Relaxed surfaces of SrGaP (Cmcm)

Miller indices refer to the conventional cell with roughly a = 3.9 Å, b = 16.2 Å, c = 4.7 Å. A slab's termination, or an adsorbate's site, needn't be the most stable one. Unless it was free, the lattice is the bulk crystal's, which may come from another functional.

A (010) slab (4 Ga, 4 P and 4 Sr atoms), relaxed in r2SCAN:
12
Lattice="3.8797 0 0 0 4.7122 0 0 0 28.9368" pbc="T T F"
Sr 0 3.534 7.743
P 1.94 1.178 8.201
Ga 0 1.178 9.827
Ga 0 3.534 11.009
P 1.94 3.534 12.627
Sr 0 1.178 13.134
Sr 1.94 3.534 15.803
P 0 1.178 16.309
Ga 1.94 1.178 17.928
Ga 1.94 3.534 19.11
P 0 3.534 20.736
Sr 1.94 1.178 21.194
